Relaxed surfaces of Ti3Pt23Mg2 (R-3m)

Miller indices refer to the conventional cell with roughly a = 5.5 Å, c = 47.6 Å. A slab's termination, or an adsorbate's site, needn't be the most stable one. Unless it was free, the lattice is the bulk crystal's, which may come from another functional.

A (0001) slab (2 Mg, 23 Pt and 3 Ti atoms), relaxed in RPBE:
28
Lattice="5.6194 0 0 -2.8097 4.8666 0 0 0 28.537" pbc="T T F"
Pt 0 0 7.336
Pt -1.388 2.443 7.409
Pt 1.388 2.443 7.409
Pt 0 4.847 7.409
Ti 0 3.244 9.55
Pt 1.4 0.808 9.716
Pt 4.219 0.808 9.716
Pt 2.81 3.25 9.716
Pt 0 1.623 11.988
Mg 2.81 1.622 11.976
Pt -1.405 4.055 11.988
Pt 1.405 4.055 11.988
Ti 0 0 14.269
Pt 2.81 0 14.269
Pt -1.405 2.433 14.269
Pt 1.405 2.433 14.269
Pt 1.405 0.811 16.549
Pt 4.214 0.811 16.549
Pt 2.81 3.244 16.549
Mg 0 3.244 16.561
Pt 0 1.617 18.821
Pt -1.41 4.058 18.821
Pt 1.41 4.058 18.821
Ti 2.81 1.622 18.987
Pt 2.81 0.02 21.128
Pt 1.422 2.423 21.128
Pt 4.198 2.423 21.128
Pt 0 0 21.201

A (0001) slab with H added as an adsorbate (1 H, 6 Mg, 69 Pt and 9 Ti atoms), relaxed in RPBE with the first 48 atoms held:
85
Lattice="0 9.7331 0 -8.4291 4.8666 0 0 0 28.537" pbc="T T F"
Pt 0 0 6.086
Pt -2.81 4.867 6.086
Pt -5.619 9.733 6.086
Pt -4.232 2.443 6.159
Pt -1.388 2.443 6.159
Pt -5.619 4.847 6.159
Pt 0 4.847 6.159
Pt -7.041 7.31 6.159
Pt -4.198 7.31 6.159
Pt -1.422 7.31 6.159
Pt -2.81 9.713 6.159
Pt -7.007 12.176 6.159
Ti -5.619 3.244 8.3
Ti 0 3.244 8.3
Ti -2.81 8.111 8.3
Pt -1.4 0.808 8.466
Pt -2.81 3.25 8.466
Pt -7.029 5.675 8.466
Pt -4.21 5.675 8.466
Pt -1.41 5.675 8.466
Pt -5.619 8.116 8.466
Pt 0 8.116 8.466
Pt -7.02 10.541 8.466
Pt -4.219 10.541 8.466
Mg -2.81 1.622 10.726
Pt 0 1.623 10.738
Pt -7.024 4.055 10.738
Pt -4.215 4.055 10.738
Pt -1.405 4.055 10.738
Mg -5.619 6.489 10.726
Pt -2.81 6.489 10.738
Mg 0 6.489 10.726
Pt -7.025 8.922 10.738
Pt -4.214 8.922 10.738
Pt -1.405 8.922 10.738
Pt -5.619 11.356 10.738
Ti 0 0 13.019
Pt -4.215 2.433 13.019
Pt -1.405 2.433 13.019
Pt -5.619 4.867 13.019
Ti -2.81 4.867 13.019
Pt 0 4.867 13.019
Pt -7.024 7.3 13.019
Pt -4.215 7.3 13.019
Pt -1.405 7.3 13.019
Ti -5.619 9.733 13.019
Pt -2.81 9.733 13.019
Pt -7.024 12.166 13.019
Pt -1.405 0.811 15.304
Mg -5.616 3.242 15.3
Pt -2.811 3.244 15.296
Mg 0 3.249 15.3
Pt -7.024 5.678 15.304
Pt -4.215 5.679 15.296
Pt -1.404 5.677 15.296
Pt -5.618 8.11 15.296
Mg -2.813 8.109 15.3
Pt 0 8.11 15.304
Pt -7.025 10.544 15.296
Pt -4.214 10.546 15.296
Pt 0 1.621 17.57
Pt -1.41 4.05 17.565
Pt -7.025 4.056 17.57
Pt -4.217 4.063 17.565
Pt -2.802 6.487 17.565
Pt -7.019 8.916 17.565
Pt -4.212 8.929 17.565
Pt -1.404 8.922 17.57
Pt -5.627 11.354 17.565
Ti -2.805 1.62 17.724
Ti -5.624 6.486 17.724
Ti 0 6.494 17.724
Pt -4.201 2.425 19.88
Pt -1.43 2.433 19.883
Pt -5.608 4.888 19.883
Pt -2.81 4.867 19.945
Pt 0 4.882 19.88
Pt -7 7.299 19.883
Pt -4.228 7.292 19.88
Pt -1.392 7.279 19.883
Pt -5.619 9.733 19.945
Pt -2.821 9.755 19.883
Pt -7.037 12.145 19.883
Pt 0 0 20.022
H 0 0 21.573

A (0001) slab with H added as an adsorbate (1 H, 6 Mg, 69 Pt and 9 Ti atoms), relaxed in RPBE with the first 48 atoms held:
85
Lattice="0 9.7331 0 -8.4291 4.8666 0 0 0 28.537" pbc="T T F"
Pt 0 0 6.086
Pt -2.81 4.867 6.086
Pt -5.619 9.733 6.086
Pt -4.232 2.443 6.159
Pt -1.388 2.443 6.159
Pt -5.619 4.847 6.159
Pt 0 4.847 6.159
Pt -7.041 7.31 6.159
Pt -4.198 7.31 6.159
Pt -1.422 7.31 6.159
Pt -2.81 9.713 6.159
Pt -7.007 12.176 6.159
Ti -5.619 3.244 8.3
Ti 0 3.244 8.3
Ti -2.81 8.111 8.3
Pt -1.4 0.808 8.466
Pt -2.81 3.25 8.466
Pt -7.029 5.675 8.466
Pt -4.21 5.675 8.466
Pt -1.41 5.675 8.466
Pt -5.619 8.116 8.466
Pt 0 8.116 8.466
Pt -7.02 10.541 8.466
Pt -4.219 10.541 8.466
Mg -2.81 1.622 10.726
Pt 0 1.623 10.738
Pt -7.024 4.055 10.738
Pt -4.215 4.055 10.738
Pt -1.405 4.055 10.738
Mg -5.619 6.489 10.726
Pt -2.81 6.489 10.738
Mg 0 6.489 10.726
Pt -7.025 8.922 10.738
Pt -4.214 8.922 10.738
Pt -1.405 8.922 10.738
Pt -5.619 11.356 10.738
Ti 0 0 13.019
Pt -4.215 2.433 13.019
Pt -1.405 2.433 13.019
Pt -5.619 4.867 13.019
Ti -2.81 4.867 13.019
Pt 0 4.867 13.019
Pt -7.024 7.3 13.019
Pt -4.215 7.3 13.019
Pt -1.405 7.3 13.019
Ti -5.619 9.733 13.019
Pt -2.81 9.733 13.019
Pt -7.024 12.166 13.019
Pt -1.406 0.812 15.298
Mg -5.617 3.243 15.307
Pt -2.81 3.243 15.298
Mg -0.002 3.244 15.309
Pt -7.022 5.676 15.299
Pt -4.214 5.679 15.295
Pt -1.404 5.679 15.295
Pt -5.62 8.109 15.295
Mg -2.811 8.113 15.309
Pt -7.025 10.543 15.295
Pt -4.214 10.545 15.298
Pt -8.427 12.976 15.299
Pt -0.006 1.62 17.566
Pt -7.038 4.063 17.571
Pt -4.216 4.061 17.565
Pt -1.415 4.051 17.572
Pt -2.807 6.484 17.563
Pt -7.019 8.922 17.563
Pt -4.216 8.933 17.572
Pt -1.406 8.928 17.566
Pt -5.625 11.354 17.565
Ti -2.81 1.622 17.733
Ti -5.621 6.491 17.72
Ti -0.003 6.489 17.72
Pt -4.211 2.431 19.878
Pt -1.422 2.453 19.914
Pt -5.608 4.889 19.883
Pt -2.806 4.861 19.95
Pt -6.98 7.297 19.877
Pt -4.218 7.281 19.879
Pt -1.38 7.263 19.877
Pt -8.415 9.746 19.879
Pt -5.613 9.733 19.95
Pt -2.835 9.738 19.914
Pt -7.038 12.145 19.883
Pt -8.386 4.842 19.991
H -1.308 0.755 20.841

A (0001) slab with OH added as an adsorbate (1 H, 6 Mg, 1 O, 69 Pt and 9 Ti atoms), relaxed in RPBE with the first 48 atoms held:
86
Lattice="0 9.7331 0 -8.4291 4.8666 0 0 0 28.537" pbc="T T F"
Pt 0 0 6.086
Pt -2.81 4.867 6.086
Pt -5.619 9.733 6.086
Pt -4.232 2.443 6.159
Pt -1.388 2.443 6.159
Pt -5.619 4.847 6.159
Pt 0 4.847 6.159
Pt -7.041 7.31 6.159
Pt -4.198 7.31 6.159
Pt -1.422 7.31 6.159
Pt -2.81 9.713 6.159
Pt -7.007 12.176 6.159
Ti -5.619 3.244 8.3
Ti 0 3.244 8.3
Ti -2.81 8.111 8.3
Pt -1.4 0.808 8.466
Pt -2.81 3.25 8.466
Pt -7.029 5.675 8.466
Pt -4.21 5.675 8.466
Pt -1.41 5.675 8.466
Pt -5.619 8.116 8.466
Pt 0 8.116 8.466
Pt -7.02 10.541 8.466
Pt -4.219 10.541 8.466
Mg -2.81 1.622 10.726
Pt 0 1.623 10.738
Pt -7.024 4.055 10.738
Pt -4.215 4.055 10.738
Pt -1.405 4.055 10.738
Mg -5.619 6.489 10.726
Pt -2.81 6.489 10.738
Mg 0 6.489 10.726
Pt -7.025 8.922 10.738
Pt -4.214 8.922 10.738
Pt -1.405 8.922 10.738
Pt -5.619 11.356 10.738
Ti 0 0 13.019
Pt -4.215 2.433 13.019
Pt -1.405 2.433 13.019
Pt -5.619 4.867 13.019
Ti -2.81 4.867 13.019
Pt 0 4.867 13.019
Pt -7.024 7.3 13.019
Pt -4.215 7.3 13.019
Pt -1.405 7.3 13.019
Ti -5.619 9.733 13.019
Pt -2.81 9.733 13.019
Pt -7.024 12.166 13.019
Pt -1.404 0.81 15.314
Mg -5.621 3.245 15.301
Pt -2.809 3.243 15.291
Mg 0 3.244 15.3
Pt -7.026 5.677 15.315
Pt -4.216 5.678 15.292
Pt -1.404 5.678 15.293
Pt -5.619 8.11 15.292
Mg -2.81 8.111 15.299
Pt -0.001 8.113 15.314
Pt -7.025 10.546 15.291
Pt -4.214 10.546 15.293
Pt 0 1.619 17.597
Pt -7.029 4.058 17.597
Pt -4.216 4.06 17.553
Pt -1.408 4.053 17.556
Pt -2.808 6.488 17.554
Pt -7.022 8.919 17.552
Pt -4.215 8.925 17.555
Pt -1.404 8.924 17.595
Pt -5.624 11.354 17.556
Ti -2.808 1.62 17.711
Ti -5.622 6.487 17.713
Ti -0.001 6.492 17.711
Pt -4.206 2.431 19.87
Pt -1.439 2.44 19.87
Pt -5.593 4.896 19.872
Pt -2.809 4.866 19.935
Pt -6.987 7.311 19.873
Pt -4.22 7.297 19.873
Pt -1.393 7.265 19.865
Pt -8.427 9.742 19.871
Pt -5.62 9.734 19.935
Pt -2.834 9.762 19.866
Pt -7.036 12.135 19.87
Pt -8.421 4.874 20.04
O -0.068 9.681 22.041
H -7.734 5.334 22.352

A (0001) slab with OH added as an adsorbate (1 H, 6 Mg, 1 O, 69 Pt and 9 Ti atoms), relaxed in RPBE with the first 48 atoms held:
86
Lattice="0 9.7331 0 -8.4291 4.8666 0 0 0 28.537" pbc="T T F"
Pt 0 0 6.086
Pt -2.81 4.867 6.086
Pt -5.619 9.733 6.086
Pt -4.232 2.443 6.159
Pt -1.388 2.443 6.159
Pt -5.619 4.847 6.159
Pt 0 4.847 6.159
Pt -7.041 7.31 6.159
Pt -4.198 7.31 6.159
Pt -1.422 7.31 6.159
Pt -2.81 9.713 6.159
Pt -7.007 12.176 6.159
Ti -5.619 3.244 8.3
Ti 0 3.244 8.3
Ti -2.81 8.111 8.3
Pt -1.4 0.808 8.466
Pt -2.81 3.25 8.466
Pt -7.029 5.675 8.466
Pt -4.21 5.675 8.466
Pt -1.41 5.675 8.466
Pt -5.619 8.116 8.466
Pt 0 8.116 8.466
Pt -7.02 10.541 8.466
Pt -4.219 10.541 8.466
Mg -2.81 1.622 10.726
Pt 0 1.623 10.738
Pt -7.024 4.055 10.738
Pt -4.215 4.055 10.738
Pt -1.405 4.055 10.738
Mg -5.619 6.489 10.726
Pt -2.81 6.489 10.738
Mg 0 6.489 10.726
Pt -7.025 8.922 10.738
Pt -4.214 8.922 10.738
Pt -1.405 8.922 10.738
Pt -5.619 11.356 10.738
Ti 0 0 13.019
Pt -4.215 2.433 13.019
Pt -1.405 2.433 13.019
Pt -5.619 4.867 13.019
Ti -2.81 4.867 13.019
Pt 0 4.867 13.019
Pt -7.024 7.3 13.019
Pt -4.215 7.3 13.019
Pt -1.405 7.3 13.019
Ti -5.619 9.733 13.019
Pt -2.81 9.733 13.019
Pt -7.024 12.166 13.019
Pt -1.403 0.813 15.291
Mg -5.621 3.246 15.305
Pt -2.816 3.241 15.294
Pt -7.02 5.675 15.317
Pt -4.214 5.676 15.291
Pt -1.405 5.685 15.286
Mg -8.421 8.111 15.298
Pt -5.604 8.106 15.322
Mg -2.817 8.114 15.311
Pt -7.022 10.539 15.286
Pt -4.215 10.541 15.303
Pt -8.412 12.981 15.308
Pt -1.401 4.073 17.531
Pt -1.42 8.918 17.543
Pt -0.016 1.629 17.563
Pt -4.228 4.057 17.563
Pt -2.824 6.482 17.552
Pt -7.009 8.918 17.557
Pt -4.193 8.979 17.644
Pt -5.648 11.366 17.551
Ti -5.627 6.483 17.715
Ti -0.001 6.472 17.699
Ti -2.819 11.349 17.707
Pt -7.071 13.809 17.66
Pt -1.436 2.459 19.818
Pt -1.38 7.197 19.824
Pt -2.816 4.832 19.942
Pt -5.605 4.86 19.899
Pt -4.238 7.244 19.872
Pt -6.999 7.272 19.877
Pt -8.407 9.711 19.873
Pt -2.802 9.687 19.906
Pt -7.02 12.091 19.894
Pt -4.202 12.126 19.868
Pt -5.624 9.707 19.971
Pt -8.399 14.531 20.007
O -1.33 9.685 21.657
H -1.322 0.859 22.022
